Relaxed structures from a DFT study of these cases:
- an O vacancy with added S near the interface of amorphous Al2O3 on amorphous InGa3Zn2O8
- an O vacancy near the interface of amorphous Al2O3 on amorphous InGa3Zn2O8

They can include metastable forms and reference structures, such as a clean host or a free molecule. Learned potentials proposed many of the starting structures, and made any amorphous part.

A periodic cell (Al52Ga30In10O157SZn20, charge +1, net moment 1 μB), relaxed in r2SCAN:
270
Lattice="11 0 0 0 11 0 0 0 25.3497" pbc="T T T"
Ga 8.355 3.9 0.233
O 7.86 9.379 0.223
O 0.276 9.903 0.287
In 2.511 3.897 0.438
Zn 7.551 0.331 0.717
Zn 3.608 0.666 0.684
O 5.599 7.191 0.728
Ga 9.577 9.089 0.926
Ga 5.537 5.235 0.964
Ga 3.43 7.334 1.011
O 5.79 3.194 1.211
O 3.678 5.462 1.17
O 8.937 5.457 1.165
O 1.505 7.72 1.203
In 10.97 6.187 1.25
O 8.967 2.815 1.619
O 2.987 2.28 1.674
Zn 10.912 2.866 1.694
O 3.283 10.094 1.732
O 0.356 0.986 1.767
Zn 1.432 9.692 1.905
O 8.966 10.55 2.138
O 6.255 0.35 2.185
O 0.773 4.458 2.325
O 9.846 7.792 2.323
Ga 6.018 2.094 2.622
O 5.993 5.504 2.808
Zn 8.283 6.4 2.764
O 3.914 7.807 2.793
Ga 10.274 0.373 3.148
O 7.24 7.988 3.12
Zn 8.667 3.678 3.272
Ga 5.604 7.278 3.351
Ga 2.799 1.997 3.451
Ga 3.834 9.851 3.454
In 7.265 10.005 3.467
O 0.353 9.82 3.595
O 4.622 2.54 3.863
Zn 4.739 4.575 3.893
O 0.915 6.707 3.885
O 7.252 2.459 3.953
Ga 10.678 8.065 3.961
O 2.848 0.334 4.137
Ga 1.24 4.802 4.078
O 9.982 1.844 4.274
O 8.71 5.237 4.311
Zn 2.762 7.127 4.321
O 5.398 9.751 4.406
O 1.729 2.932 4.575
O 3.079 5.201 4.683
O 8.621 10.675 4.937
O 2.921 8.901 5.044
Zn 1.571 10.335 5.115
Ga 8.288 1.519 5.208
O 5.139 7.203 5.181
Ga 5.467 2.454 5.554
O 5.878 4.264 5.624
O 10 7.988 5.641
Zn 10.701 2.872 5.827
O 0.494 4.675 5.827
Ga 4.587 8.831 5.976
O 6.628 1.151 6.119
In 7.793 4.975 6.203
Zn 4.773 5.835 6.423
O 8.739 2.856 6.508
In 2.418 3.846 6.522
Zn 10.709 6.304 6.568
O 4.03 2.426 6.736
In 9.094 9.566 6.689
O 0.496 10.287 6.663
O 4.506 10.425 6.997
O 7.063 9.149 7.208
O 0.93 2.399 7.407
O 1.296 7.042 7.44
Ga 6.286 10.798 7.358
O 9.163 5.724 7.503
Zn 1.535 0.541 7.715
O 6.282 5.977 7.678
Ga 0.817 8.732 7.729
O 3.598 5.076 7.759
O 4.177 8.017 7.798
O 8.815 0.245 8.086
Ga 4.431 1.899 8.443
In 8.003 2.208 8.474
O 10.096 8.861 8.495
O 6.108 1.137 8.701
Zn 2.827 6.69 8.682
Ga 3.833 9.759 8.674
In 6.154 7.802 8.767
O 1.987 9.57 8.826
O 3.129 0.736 8.898
Ga 5.421 4.81 8.967
Ga 0.308 2.693 9.145
O 7.097 3.971 9.142
Zn 8.733 5.121 9.257
O 9.611 3.2 9.563
O 5.452 9.651 9.627
O 0.196 0.871 9.745
O 4.462 3.277 9.659
O 1.511 3.934 9.772
Ga 9.571 10.883 9.768
Ga 9.519 7.884 9.931
O 4.828 6.252 10.013
O 7.776 7.339 9.963
Zn 1.863 0.038 10.335
Zn 6.312 0.155 10.517
O 9.982 6.192 10.475
O 1.962 6.974 10.53
O 8.201 0.955 10.6
Ga 2.993 3.338 10.732
O 9.805 9.456 11.008
In 0.745 5.385 11.199
O 2.936 9.779 11.271
O 2.428 1.744 11.484
In 9.193 2.523 11.658
Zn 7.86 6.406 11.733
Ga 4.472 6.317 11.814
Ga 2.159 8.26 11.846
O 5.327 0.819 12.032
O 3.195 4.732 11.976
O 10.949 3.568 12.138
O 8.177 4.476 12.155
O 6.098 7.011 12.385
Zn 3.654 0.085 12.49
Ga 1.092 1.552 12.783
S 5.809 3.949 12.829
O 10.314 1.079 12.873
O 3.474 7.455 12.934
Ga 9.881 9.124 12.866
O 8.533 7.85 13.008
O 0.648 8.364 13.015
Ga 6.215 1.761 13.284
O 0.701 5.696 13.315
O 1.977 0.069 13.501
Ga 6.778 8.306 13.548
O 8.026 2.194 13.654
Zn 3.478 3.955 13.691
O 6.674 10.104 13.801
Al 0.25 4.113 13.89
Al 8.036 4.1 13.899
O 1.561 2.862 13.978
Al 0.735 7.114 14.306
O 9.744 10.032 14.469
Ga 9.515 0.933 14.632
O 9.642 4.048 14.625
O 7.559 5.6 14.776
Al 3.766 7.519 14.76
O 5.588 1.434 15.05
O 4.187 5.709 14.968
O 5.785 7.622 15.059
O 3.433 9.319 15.069
Al 2.064 10.492 15.14
O 2.127 6.891 15.311
Al 6.543 10.895 15.337
O 10.369 7.313 15.37
Al 5.886 5.793 15.543
O 3.336 3.458 15.578
O 10.659 1.957 15.845
Al 1.574 2.548 15.834
O 0.913 4.336 15.812
Al 8.799 6.54 15.755
O 8.134 0.426 15.932
Al 2.592 5.224 15.903
O 2.384 0.983 16.027
Al 9.997 9.021 15.995
O 0.74 9.69 16.041
Al 4.859 2.709 16.148
O 8.287 8.248 16.091
O 5.928 4.115 16.344
Al 9.908 3.597 16.413
O 5.796 9.834 16.496
Al 6.606 8.216 16.737
Al 4.134 9.375 16.72
O 9.083 5.212 16.925
O 8.207 2.907 16.952
O 6.752 6.362 17.132
O 4.173 7.675 17.055
Al 7.399 4.466 17.329
Al 8.08 1.253 17.506
O 4.448 1.965 17.647
O 2.685 5.344 17.641
O 2.989 10.225 17.628
O 1.679 2.612 17.768
Al 1.242 9.657 17.77
Al 2.81 1.051 17.915
O 10.286 9.153 18.081
O 10.458 3.499 18.194
Al 2.983 7.025 18.183
O 1.51 7.993 18.24
O 6.653 0.631 18.326
Al 1.325 4.371 18.397
O 9.493 0.855 18.485
Al 0.059 1.835 18.548
O 6.929 8.541 18.457
O 1.026 0.251 18.575
O 0.235 5.759 18.586
Al 7.348 6.846 18.932
Al 9.572 5.094 18.956
Al 10.866 7.463 18.957
O 7.613 4.81 19.059
O 9.101 6.899 19.067
Al 5.26 1.577 19.215
Al 9.568 10.277 19.342
Al 6.482 10.068 19.391
O 3.522 0.967 19.657
O 4.823 9.371 19.652
O 3.56 6.824 19.812
O 6.083 2.929 20.132
O 1.993 4.272 20.103
O 6.058 6.454 20.087
O 8.074 10.096 20.215
O 0.596 1.927 20.253
Al 1.101 0.175 20.485
Al 6.242 4.716 20.537
O 5.827 0.478 20.62
O 2.216 9.771 20.588
O 9.889 4.727 20.672
O 0.296 7.521 20.678
Al 5.011 7.853 20.652
Al 3.896 10.501 20.68
O 10.555 10.345 20.766
Al 3.048 5.523 20.862
Al 1.407 3.052 21.277
O 4.473 4.61 21.398
Al 6.678 1.829 21.497
Al 1.835 8.179 21.546
Al 0.141 5.856 21.552
O 6.365 8.609 21.597
O 3.693 8.227 21.9
Al 7.719 9.595 21.89
O 8.358 2.363 21.976
O 7.286 4.897 22.033
O 1.895 6.274 21.956
Al 8.975 4.235 22.152
O 1.111 0.428 22.277
O 2.783 2.464 22.271
O 0.493 3.998 22.41
O 4.021 10.955 22.484
Al 10.728 10.198 22.597
Al 4.228 3.407 22.679
O 9.202 9.073 22.718
O 7.205 0.122 22.847
O 9.86 6.051 22.767
O 5.719 2.473 22.851
O 0.919 8.852 23.043
Al 2.583 0.835 23.059
O 5.083 6.399 23.421
Al 8.546 1.384 23.473
Al 6.657 5.776 23.451
Al 4.288 7.917 23.502
Al 5.476 10.814 23.533
Al 9.321 7.489 23.555
O 10.042 0.491 23.88
O 9.324 3.776 23.953
Al 0.089 3.975 24.09
O 7.654 7.123 24.05
O 5.462 9.152 24.148
O 4.109 3.499 24.438
O 2.162 0.554 24.709
O 2.957 8.018 24.651
Al 5.764 2.609 24.777
O 6.691 4.587 24.831
Al 1.13 8.395 24.79
O 5.182 0.874 24.909
O 7.589 1.928 24.875
O 0.97 5.177 25.009
O 10.342 7.709 24.991
O 0.565 2.602 25.095
Al 6.648 8.202 25.077
Al 0.453 0.756 25.243

A periodic cell (Al52Ga30In10O157SZn20, charge +2), relaxed in r2SCAN:
270
Lattice="11 0 0 0 11 0 0 0 25.3497" pbc="T T T"
O 7.865 9.359 0.205
Ga 8.325 3.916 0.279
O 0.295 9.903 0.295
In 2.542 3.868 0.396
Zn 7.532 0.302 0.638
O 5.574 7.155 0.616
Zn 3.637 0.644 0.69
Ga 5.538 5.214 0.948
Ga 9.587 9.088 0.927
Ga 3.437 7.312 1.017
O 8.94 5.488 1.107
O 5.833 3.193 1.177
O 3.68 5.435 1.15
O 1.519 7.717 1.214
In 10.989 6.189 1.265
O 8.991 2.838 1.625
O 3.021 2.274 1.659
Zn 10.937 2.875 1.708
O 3.293 10.066 1.716
O 0.379 0.997 1.777
Zn 1.442 9.679 1.924
O 6.254 0.358 2.129
O 8.979 10.557 2.103
O 0.758 4.477 2.345
O 9.852 7.788 2.328
Ga 6.013 2.092 2.604
Zn 8.286 6.388 2.744
O 5.996 5.503 2.784
O 3.939 7.783 2.782
O 7.236 7.989 3.04
Ga 10.271 0.378 3.139
Zn 8.683 3.646 3.314
Ga 2.799 2.017 3.441
Ga 5.62 7.271 3.365
Ga 3.847 9.858 3.441
In 7.27 10.008 3.396
O 0.347 9.824 3.596
O 7.237 2.439 3.944
O 4.624 2.546 3.851
Zn 4.746 4.584 3.898
O 0.928 6.729 3.9
Ga 10.678 8.069 3.969
O 2.852 0.345 4.102
Ga 1.25 4.824 4.087
O 9.957 1.854 4.257
O 8.69 5.243 4.304
Zn 2.778 7.147 4.33
O 5.425 9.766 4.361
O 1.726 2.95 4.567
O 3.088 5.221 4.702
O 8.595 10.681 4.898
O 2.965 8.924 5.023
Zn 1.596 10.343 5.095
Ga 8.259 1.513 5.21
O 5.186 7.21 5.183
Ga 5.44 2.451 5.56
O 5.854 4.265 5.622
O 9.985 7.989 5.65
Zn 10.692 2.879 5.796
O 0.481 4.686 5.825
Ga 4.666 8.873 5.952
O 6.629 1.201 6.198
In 7.754 5.006 6.198
Zn 4.739 5.856 6.428
O 8.732 2.881 6.477
In 2.386 3.872 6.55
Zn 10.662 6.281 6.589
In 8.989 9.538 6.632
O 0.479 10.333 6.618
O 3.983 2.447 6.723
O 4.518 10.485 6.953
O 6.96 9.114 7.093
O 0.866 2.412 7.398
O 1.22 7.07 7.441
O 9.119 5.709 7.535
Ga 6.297 10.808 7.459
Zn 1.527 0.581 7.657
O 6.245 5.965 7.689
O 4.155 8.046 7.728
Ga 0.765 8.776 7.656
O 3.558 5.124 7.784
O 8.589 0.197 8.053
Ga 4.369 1.92 8.433
In 7.9 2.255 8.376
O 10.046 8.959 8.492
Ga 3.799 9.783 8.581
Zn 2.779 6.759 8.668
In 6.132 7.817 8.715
O 6.051 1.204 8.751
O 1.966 9.534 8.779
O 3.074 0.732 8.876
Ga 5.323 4.85 9.021
Ga 0.185 2.621 9.133
O 7.007 3.986 9.186
Zn 8.63 5.121 9.302
O 5.456 9.721 9.489
O 9.472 3.084 9.572
O 4.331 3.291 9.646
O 0.081 0.787 9.687
Ga 9.492 10.744 9.673
O 1.408 3.803 9.808
O 7.805 7.425 9.897
Ga 9.598 7.837 9.892
O 4.816 6.43 9.98
Zn 1.758 10.928 10.27
Zn 6.233 0.165 10.523
O 9.94 6.142 10.468
O 1.858 6.947 10.478
O 8.16 0.695 10.688
Ga 2.892 3.185 10.779
O 9.889 9.378 11.019
In 0.725 5.317 11.159
O 2.891 9.712 11.236
O 2.282 1.565 11.474
In 9.122 2.273 11.645
Ga 4.782 6.633 11.815
Zn 7.761 6.899 11.766
Ga 2.152 8.174 11.81
O 3.075 4.506 12.008
O 5.261 0.841 12.077
O 10.636 3.602 12.081
S 5.805 4.54 12.189
O 6.087 7.869 12.236
O 7.51 4.929 12.275
Zn 3.581 0.037 12.43
Ga 1.076 1.377 12.876
O 3.477 7.39 12.921
Ga 9.971 9.152 12.886
O 10.246 1.018 13.018
O 0.667 8.295 13.007
O 8.513 8.032 13.19
O 7.688 2.467 13.327
O 0.657 5.621 13.28
Ga 6.332 1.189 13.486
O 1.968 10.929 13.566
Zn 3.775 4.249 13.692
Ga 6.805 8.673 13.742
Al 0.142 4.031 13.76
Al 7.996 4.173 13.867
O 1.341 2.76 14.001
O 6.713 10.477 14.195
Al 0.714 7.034 14.269
O 9.586 4.013 14.584
O 9.866 9.96 14.555
Al 3.746 7.52 14.746
O 7.518 5.589 14.848
Ga 9.762 0.789 14.854
O 4.244 5.758 14.982
O 5.858 7.712 15.102
O 3.493 9.281 15.123
O 5.604 1.591 15.189
Al 2.14 10.457 15.238
O 2.118 6.843 15.263
O 10.389 7.28 15.369
O 3.291 3.523 15.483
Al 5.885 5.894 15.652
Al 1.558 2.55 15.821
Al 8.797 6.579 15.762
O 0.842 4.324 15.864
Al 2.521 5.202 15.902
Al 6.534 0.235 16.001
O 8.312 0.53 16.004
O 2.408 1.007 16.029
O 10.713 1.946 16.004
Al 10.088 8.962 16.071
O 0.802 9.658 16.115
Al 4.797 2.835 16.209
O 8.349 8.287 16.166
Al 10.011 3.714 16.398
O 5.894 4.205 16.424
O 5.802 9.802 16.668
Al 6.698 8.256 16.836
Al 4.157 9.291 16.803
O 8.31 3.049 16.851
O 9.15 5.302 16.939
O 4.159 7.587 17.083
O 6.806 6.407 17.176
Al 7.447 4.528 17.3
Al 8.246 1.466 17.518
O 2.674 5.308 17.634
O 2.999 10.229 17.607
O 4.327 2.095 17.687
O 6.606 0.987 17.817
O 1.675 2.618 17.783
Al 1.28 9.643 17.843
Al 2.8 1.073 17.925
O 10.316 9.15 18.127
O 10.472 3.535 18.226
Al 2.972 6.963 18.219
O 1.534 7.978 18.307
Al 1.325 4.359 18.425
Al 0.09 1.861 18.542
O 1.032 0.254 18.585
O 9.511 0.92 18.578
O 0.274 5.774 18.633
O 6.96 8.475 18.568
Al 9.609 5.101 18.967
Al 7.376 6.779 19.008
Al 10.876 7.462 19.026
Al 5.319 1.561 19.102
O 7.647 4.798 19.05
O 9.123 6.89 19.14
Al 9.587 10.303 19.359
O 3.548 0.911 19.636
O 4.712 9.221 19.64
O 3.548 6.73 19.846
Al 6.446 9.701 19.768
O 6.145 2.844 20.133
O 1.988 4.237 20.128
O 6.055 6.381 20.132
O 8.129 10.099 20.239
O 0.597 1.919 20.261
O 5.945 0.391 20.361
Al 1.086 0.175 20.491
Al 6.246 4.623 20.542
O 2.155 9.729 20.565
Al 3.824 10.422 20.608
O 9.919 4.729 20.683
Al 4.929 7.721 20.676
O 0.281 7.493 20.753
O 10.557 10.345 20.799
Al 3.044 5.447 20.908
Al 1.418 3.013 21.295
O 4.487 4.529 21.376
O 6.412 8.693 21.37
Al 6.753 1.667 21.49
Al 0.159 5.813 21.592
Al 1.814 8.157 21.581
O 8.417 2.355 21.941
O 3.668 8.23 21.913
Al 7.789 9.623 21.934
O 7.311 4.858 22.022
O 1.908 6.238 21.995
Al 8.986 4.206 22.107
O 1.135 0.421 22.278
O 2.798 2.432 22.274
O 0.505 3.963 22.424
O 4.047 10.942 22.393
Al 4.271 3.326 22.645
Al 10.748 10.218 22.627
O 7.108 0.111 22.714
O 5.753 2.396 22.809
O 9.878 5.959 22.848
O 9.234 9.068 22.77
Al 2.619 0.801 23.043
O 0.932 8.859 23.069
O 5.119 6.425 23.232
Al 6.67 5.765 23.41
Al 4.279 7.895 23.507
Al 5.475 10.81 23.479
Al 8.809 1.746 23.573
Al 9.352 7.456 23.572
O 10.103 0.558 23.911
O 9.348 3.589 23.947
O 7.657 7.132 23.984
Al 0.116 3.979 24.102
O 5.496 9.128 24.058
O 4.158 3.482 24.402
O 2.202 0.533 24.698
Al 5.788 2.567 24.741
O 2.965 7.994 24.658
O 6.714 4.599 24.797
Al 1.144 8.396 24.811
O 5.187 0.84 24.879
O 7.596 1.925 24.861
O 0.981 5.183 25.015
O 10.359 7.704 25.005
Al 6.658 8.193 25.039
O 0.628 2.613 25.108
Al 0.506 0.756 25.264

A periodic cell (Al52Ga30In10O157SZn20, charge +3, net moment 1 μB), relaxed in r2SCAN:
270
Lattice="11 0 0 0 11 0 0 0 25.3497" pbc="T T T"
O 7.879 9.347 0.229
Ga 8.357 3.876 0.251
O 0.334 9.896 0.306
In 2.583 3.864 0.383
Zn 7.509 0.289 0.598
Zn 3.67 0.631 0.696
O 5.613 7.154 0.66
Ga 9.62 9.085 0.917
Ga 5.576 5.206 0.953
Ga 3.478 7.303 1.038
O 8.973 5.454 1.075
O 5.863 3.182 1.186
O 3.717 5.421 1.177
In 0.011 6.18 1.233
O 1.554 7.701 1.226
O 9.054 2.79 1.581
O 3.059 2.277 1.667
Zn 0 2.887 1.679
O 0.446 1.005 1.771
O 3.342 10.063 1.753
Zn 1.493 9.65 1.925
O 6.289 0.355 2.129
O 9.028 10.537 2.112
O 9.886 7.771 2.316
O 0.776 4.498 2.36
Ga 6.028 2.083 2.612
Zn 8.317 6.37 2.683
O 6.025 5.484 2.803
O 3.975 7.765 2.821
Ga 10.337 0.369 3.103
O 7.286 7.954 3.091
Zn 8.74 3.576 3.259
Ga 2.806 2.012 3.441
Ga 5.659 7.249 3.39
In 7.315 9.986 3.355
Ga 3.893 9.869 3.48
O 0.394 9.814 3.6
O 4.639 2.541 3.87
Zn 4.732 4.565 3.855
O 7.253 2.434 3.96
O 0.974 6.756 3.957
Ga 10.695 8.073 3.957
O 2.883 0.355 4.133
Ga 1.268 4.86 4.095
O 9.964 1.805 4.243
O 8.784 5.196 4.209
Zn 2.81 7.186 4.376
O 5.489 9.783 4.368
O 1.739 2.973 4.565
O 3.134 5.242 4.767
O 8.54 10.656 4.943
O 3.062 8.944 5.081
Zn 1.643 10.317 5.112
Ga 8.264 1.484 5.208
O 5.284 7.212 5.239
Ga 5.446 2.461 5.581
O 5.874 4.283 5.62
O 9.976 7.986 5.632
Zn 10.755 2.849 5.715
O 0.482 4.696 5.827
In 7.822 4.937 6.036
Ga 4.822 8.917 5.989
O 6.663 1.288 6.323
O 8.787 2.886 6.433
Zn 4.713 5.825 6.376
In 2.36 3.887 6.573
Zn 10.643 6.287 6.571
In 8.884 9.453 6.618
O 0.474 10.361 6.598
O 3.986 2.514 6.745
O 4.573 10.545 6.979
O 6.854 9.06 7.076
O 0.836 2.437 7.394
O 9.033 5.745 7.447
O 1.171 7.1 7.444
Ga 0.716 8.813 7.631
Ga 6.341 10.814 7.618
Zn 1.479 0.61 7.658
O 6.173 5.935 7.749
O 3.529 5.191 7.797
O 4.175 8.075 7.766
O 8.412 0.137 8.079
In 7.834 2.305 8.258
Ga 4.339 1.929 8.442
O 9.989 8.98 8.474
Ga 3.782 9.832 8.557
Zn 2.718 6.869 8.675
O 6.035 1.318 8.843
In 6.091 7.841 8.798
O 1.95 9.522 8.766
O 3.042 0.737 8.866
O 6.882 4.171 8.993
Ga 0.081 2.644 9.107
Ga 5.071 4.897 9.06
Zn 8.598 5.216 9.245
O 5.503 9.821 9.444
O 9.342 3.104 9.531
O 0.007 0.793 9.618
O 4.228 3.302 9.664
Ga 9.422 10.745 9.673
O 1.325 3.795 9.797
O 7.805 7.378 9.882
Ga 9.605 7.853 9.901
O 4.743 6.497 10.017
Zn 1.701 10.914 10.249
O 9.954 6.14 10.394
O 1.82 6.971 10.485
Zn 6.21 0.237 10.585
O 8.143 0.67 10.746
Ga 2.784 3.153 10.795
O 9.881 9.383 11.013
In 0.711 5.326 11.168
O 2.877 9.716 11.211
O 2.194 1.526 11.455
In 9.092 2.262 11.666
Zn 7.743 6.917 11.78
Ga 2.134 8.189 11.821
Ga 4.769 6.676 11.858
O 2.993 4.489 12.001
O 5.204 0.875 12.111
O 10.586 3.608 12.071
S 5.781 4.566 12.149
O 6.078 7.917 12.218
O 7.48 4.947 12.256
Zn 3.546 0.021 12.439
Ga 1.037 1.345 12.897
O 3.455 7.412 12.941
Ga 9.96 9.166 12.896
O 10.209 0.999 13.027
O 0.646 8.294 13.006
O 8.499 8.05 13.18
O 7.636 2.49 13.308
O 0.609 5.62 13.275
Ga 6.298 1.2 13.512
O 1.941 10.902 13.569
Zn 3.745 4.264 13.673
Al 0.114 4.023 13.761
Ga 6.795 8.692 13.754
Al 7.976 4.183 13.858
O 1.317 2.748 13.986
O 6.7 10.492 14.199
Al 0.693 7.031 14.269
O 9.558 3.989 14.581
O 9.858 9.955 14.57
O 7.506 5.6 14.832
Al 3.732 7.522 14.783
Ga 9.743 0.778 14.876
O 4.244 5.755 14.96
O 5.855 7.716 15.098
O 3.49 9.289 15.125
O 5.589 1.595 15.211
Al 2.133 10.452 15.249
O 2.101 6.829 15.255
O 10.376 7.275 15.374
O 3.274 3.523 15.468
Al 5.878 5.898 15.651
Al 1.542 2.544 15.814
O 0.82 4.316 15.839
Al 8.783 6.577 15.771
Al 2.495 5.19 15.892
Al 6.519 0.242 16.023
O 8.296 0.526 16.02
O 2.402 1.008 16.022
O 10.703 1.94 16.002
Al 10.086 8.955 16.087
O 0.798 9.649 16.12
Al 4.778 2.848 16.215
O 8.344 8.289 16.165
Al 9.993 3.703 16.4
O 5.886 4.212 16.421
O 5.798 9.797 16.673
Al 6.703 8.259 16.84
Al 4.153 9.293 16.808
O 8.296 3.041 16.864
O 9.138 5.292 16.934
O 4.131 7.578 17.043
O 6.805 6.41 17.172
Al 7.437 4.522 17.307
Al 8.237 1.46 17.538
O 2.665 5.298 17.621
O 2.993 10.232 17.606
O 4.319 2.105 17.694
O 6.595 0.979 17.832
O 1.666 2.615 17.776
Al 1.277 9.639 17.849
Al 2.795 1.075 17.925
O 10.315 9.146 18.129
O 10.467 3.53 18.226
Al 2.963 6.952 18.206
O 1.533 7.974 18.308
Al 1.327 4.351 18.431
O 1.03 0.251 18.588
O 9.51 0.918 18.586
Al 0.087 1.858 18.551
O 0.277 5.766 18.636
O 6.966 8.473 18.571
Al 9.612 5.094 18.97
Al 7.382 6.779 19.012
Al 10.879 7.455 19.032
Al 5.311 1.564 19.11
O 7.646 4.798 19.054
O 9.129 6.883 19.138
Al 9.596 10.301 19.365
O 3.544 0.913 19.638
O 4.719 9.222 19.627
O 3.561 6.723 19.824
Al 6.453 9.705 19.768
O 6.149 2.841 20.136
O 2.013 4.228 20.119
O 6.065 6.381 20.139
O 8.136 10.101 20.241
O 0.609 1.916 20.265
O 5.939 0.388 20.37
Al 1.1 0.171 20.494
Al 6.257 4.621 20.544
O 2.172 9.723 20.57
Al 3.839 10.425 20.606
O 9.928 4.723 20.685
Al 4.936 7.722 20.657
O 0.286 7.489 20.757
O 10.57 10.338 20.802
Al 3.061 5.446 20.898
Al 1.448 3.006 21.289
O 4.503 4.535 21.384
O 6.416 8.695 21.368
Al 6.764 1.661 21.487
Al 0.175 5.803 21.591
Al 1.829 8.147 21.578
O 8.43 2.342 21.93
O 3.688 8.203 21.91
Al 7.804 9.613 21.932
O 7.324 4.85 22.025
O 1.924 6.236 21.984
Al 8.996 4.189 22.101
O 1.152 0.414 22.284
O 2.822 2.422 22.274
O 0.541 3.966 22.411
O 4.066 10.928 22.397
Al 4.292 3.323 22.644
Al 10.768 10.204 22.626
O 7.132 0.103 22.72
O 5.769 2.386 22.811
O 9.25 9.057 22.771
O 9.903 5.944 22.858
Al 2.64 0.792 23.041
O 0.957 8.851 23.073
O 5.134 6.405 23.295
Al 6.692 5.753 23.417
Al 4.298 7.885 23.507
Al 5.495 10.797 23.476
Al 8.83 1.723 23.556
Al 9.375 7.444 23.569
O 10.126 0.54 23.916
O 9.382 3.565 23.928
O 7.681 7.121 23.992
Al 0.146 3.971 24.085
O 5.518 9.116 24.061
O 4.186 3.47 24.404
O 2.241 0.519 24.702
Al 5.813 2.562 24.738
O 2.999 7.993 24.676
O 7.62 1.927 24.85
O 6.739 4.582 24.801
Al 1.18 8.392 24.811
O 5.231 0.824 24.89
O 1.017 5.168 25.009
O 10.387 7.702 25.003
Al 6.676 8.179 25.04
O 0.671 2.606 25.092
Al 0.543 0.747 25.255
